Relaxed surfaces of ZrS (P-6m2)

Miller indices refer to the conventional cell with roughly a = 3.4 Å, c = 3.5 Å. A slab's termination, or an adsorbate's site, needn't be the most stable one. Unless it was free, the lattice is the bulk crystal's, which may come from another functional.

A (10-10) slab (5 S and 5 Zr atoms), relaxed in r2SCAN with the first 4 atoms held:
10
Lattice="3.4555 0 0 0 3.4623 0 0 0 27.9677" pbc="T T F"
S 0 1.731 11.49
Zr 0 0 13.485
S 1.728 1.731 14.483
Zr 1.728 0 16.478
Zr 0 0 7.547
S 1.728 1.731 8.486
Zr 1.728 0 10.471
S 0 1.731 17.473
Zr 0 0 19.463
S 1.728 1.731 20.44

A (10-11) slab (7 S and 7 Zr atoms), relaxed in r2SCAN with the first 6 atoms held:
14
Lattice="3.4555 0 0 1.7277 4.5764 0 0 0 28.9618" pbc="T T F"
S 3.455 1.32 12.028
Zr 1.728 3.282 12.405
S 3.455 3.94 14.292
Zr 3.455 1.325 14.67
S 1.728 1.983 16.556
Zr 3.455 3.945 16.934
S 1.728 0.7 7.461
Zr 3.455 2.561 7.977
S 1.728 3.262 9.778
Zr 1.728 0.673 10.104
S 3.455 0.026 18.804
Zr 1.728 1.999 19.232
S 3.455 2.639 21.185
Zr 3.455 0.056 21.334

A (11-20) slab (18 S and 18 Zr atoms), relaxed in r2SCAN with the first 16 atoms held:
36
Lattice="3.4623 0 0 0 11.9702 0 0 0 30.5497" pbc="T T F"
S 1.731 0.998 12.683
Zr 0 2.993 12.683
S 1.731 6.983 12.683
Zr 0 8.978 12.683
Zr 0 0 14.411
S 1.731 3.99 14.411
Zr 0 5.985 14.411
S 1.731 9.975 14.411
S 1.731 0.998 16.139
Zr 0 2.993 16.139
S 1.731 6.983 16.139
Zr 0 8.978 16.139
Zr 0 0 17.867
S 1.731 3.99 17.867
Zr 0 5.985 17.867
S 1.731 9.975 17.867
S 1.731 10.101 7.482
Zr 0 0.032 7.785
Zr 0 2.874 9.205
S 1.731 6.996 9.168
Zr 0 9.001 9.201
S 1.731 0.995 9.389
S 1.731 4.005 10.896
Zr 0 6.044 10.914
S 1.731 9.944 10.959
Zr 0 11.935 11.019
Zr 0 8.941 19.53
Zr 0 3.051 19.636
S 1.731 6.951 19.59
S 1.731 1.012 19.655
S 1.731 9.972 21.16
Zr 0 6.008 21.347
Zr 0 11.85 21.347
S 1.731 4.002 21.382
Zr 0 9.007 22.764
S 1.731 7.106 23.067

A (20-21) slab (11 S and 11 Zr atoms), relaxed in r2SCAN with the first 8 atoms held:
22
Lattice="3.4555 0 0 1.7277 7.5436 0 0 0 28.964" pbc="T T F"
S 3.455 0.006 11.849
Zr 1.728 5.169 12.994
S 3.455 3.184 13.223
Zr 3.455 0.804 14.368
S 3.455 6.363 14.596
Zr 3.455 3.982 15.741
S 1.728 1.997 15.97
Zr 3.455 7.16 17.115
S 3.455 5.565 7.687
Zr 1.728 7.459 7.679
Zr 3.455 3.195 8.874
S 1.728 1.235 9.109
Zr 3.455 6.378 10.213
S 1.728 4.349 10.471
Zr 1.728 1.99 11.618
S 1.728 5.187 17.362
Zr 1.728 2.813 18.494
S 3.455 0.807 18.682
Zr 1.728 5.997 19.889
S 3.455 3.967 20.15
Zr 3.455 1.58 21.086
S 3.455 7.224 21.463
